Relaxed crystal structures

Ti5AlSn3 (P63/mcm), relaxed in r2SCAN:
{"group": "P6_3/mcm", "cell": {"a": 8.218, "c": 5.589}, "sites": [["Ti", "4d", "1/3", "2/3", 0], ["Ti", "6g", 0.2718, 0, 0.25], ["Sn", "6g", 0.6155, 0, 0.25], ["Al", "2b", 0, 0, 0]]}

Zr5Sn3H (P63/mcm), relaxed in r2SCAN:
{"group": "P6_3/mcm", "cell": {"a": 8.498, "c": 5.789}, "sites": [["Zr", "4d", "1/3", "2/3", 0], ["Zr", "6g", 0.2413, 0, 0.25], ["Sn", "6g", 0.6058, 0, 0.25], ["H", "2b", 0, 0, 0]]}

Ca5ZnSn3 (P63/mcm), relaxed in r2SCAN:
{"group": "P6_3/mcm", "cell": {"a": 9.405, "c": 6.779}, "sites": [["Ca", "4d", "1/3", "2/3", 0], ["Ca", "6g", 0.2753, 0, 0.25], ["Sn", "6g", 0.6177, 0, 0.25], ["Zn", "2b", 0, 0, 0]]}

Ti3Nb2RhSn3 (P63/mcm), relaxed in r2SCAN:
{"group": "P6_3/mcm", "cell": {"a": 8.269, "c": 5.571}, "sites": [["Nb", "4d", "1/3", "2/3", 0], ["Ti", "6g", 0.2636, 0, 0.25], ["Sn", "6g", 0.6112, 0, 0.25], ["Rh", "2b", 0, 0, 0]]}
